Relaxed point defects in DyGeSe3 (R-3)

Each is one defect in a periodic cell, named by the atoms that it adds and removes. Nearby atoms may have rearranged, and its site needn't be the most stable one. Unless it was free, the lattice is the bulk crystal's, which may come from another functional.

One Se vacancy (Dy14Ge14Se41), relaxed in HSE06+D3(BJ):
69
Lattice="3.3719 9.7338 -6.5202 -6.7438 7.787 6.5202 10.1156 1.9468 6.5202" pbc="T T T"
Ge 3.151 10.161 -4.967
Se 1.11 5.881 -1.841
Se 4.456 7.874 -1.795
Se 1.162 9.76 -1.787
Se 7.919 9.753 -1.793
Se 4.414 11.628 -1.812
Se 1.057 13.695 -1.784
Ge 3.396 5.865 -1.186
Ge -0.035 11.702 -1.157
Ge 6.689 11.661 -1.194
Dy 0.097 3.994 -0.118
Dy -0.031 7.837 -0.055
Dy 6.742 7.799 -0.096
Dy 3.342 13.648 -0.09
Dy 3.357 9.747 0.09
Dy 10.123 9.74 0.122
Dy -0.026 15.598 0.133
Ge 3.334 5.855 1.169
Ge -0.014 11.698 1.198
Ge 6.722 11.713 1.165
Se -1.064 5.811 1.748
Se -1.146 17.62 1.712
Se 2.235 3.841 1.755
Se 5.61 5.922 1.788
Se 2.162 7.801 1.794
Se 8.885 7.771 1.805
Se -1.107 9.693 1.817
Se 5.662 9.698 1.781
Se 12.38 9.792 1.759
Se 2.269 11.754 1.793
Se 9.007 11.794 1.764
Se -1.193 13.631 1.839
Se 5.515 13.629 1.802
Se 2.295 15.527 1.811
Se 4.314 3.987 4.687
Se 7.928 5.824 4.726
Se -2.261 7.712 4.736
Se 7.816 9.8 4.74
Se -2.173 11.706 4.74
Se 4.56 11.696 4.75
Se 1.095 13.568 4.748
Se 7.865 1.875 4.795
Se 1.209 5.865 4.765
Se 4.453 7.712 4.751
Se -5.654 9.76 4.754
Se 1.083 9.805 4.753
Se 7.802 13.598 4.768
Se 4.455 15.642 4.756
Se 7.903 17.591 4.83
Ge 6.734 7.792 5.341
Ge -0.001 7.804 5.37
Ge 3.371 13.644 5.362
Dy 6.562 3.855 6.217
Dy -3.375 9.712 6.432
Dy 3.373 9.748 6.448
Dy 6.727 15.632 6.502
Dy -0.004 11.693 6.633
Dy 6.719 11.701 6.635
Dy 3.333 5.884 6.681
Ge 6.764 7.748 7.689
Ge -0.005 7.804 7.725
Ge 3.361 13.632 7.715
Se 5.739 5.69 8.244
Se 5.571 9.685 8.317
Se -1.184 9.752 8.329
Se 2.291 11.622 8.326
Se 5.634 13.691 8.339
Se 2.276 7.891 8.355
Ge 3.372 9.758 12.207
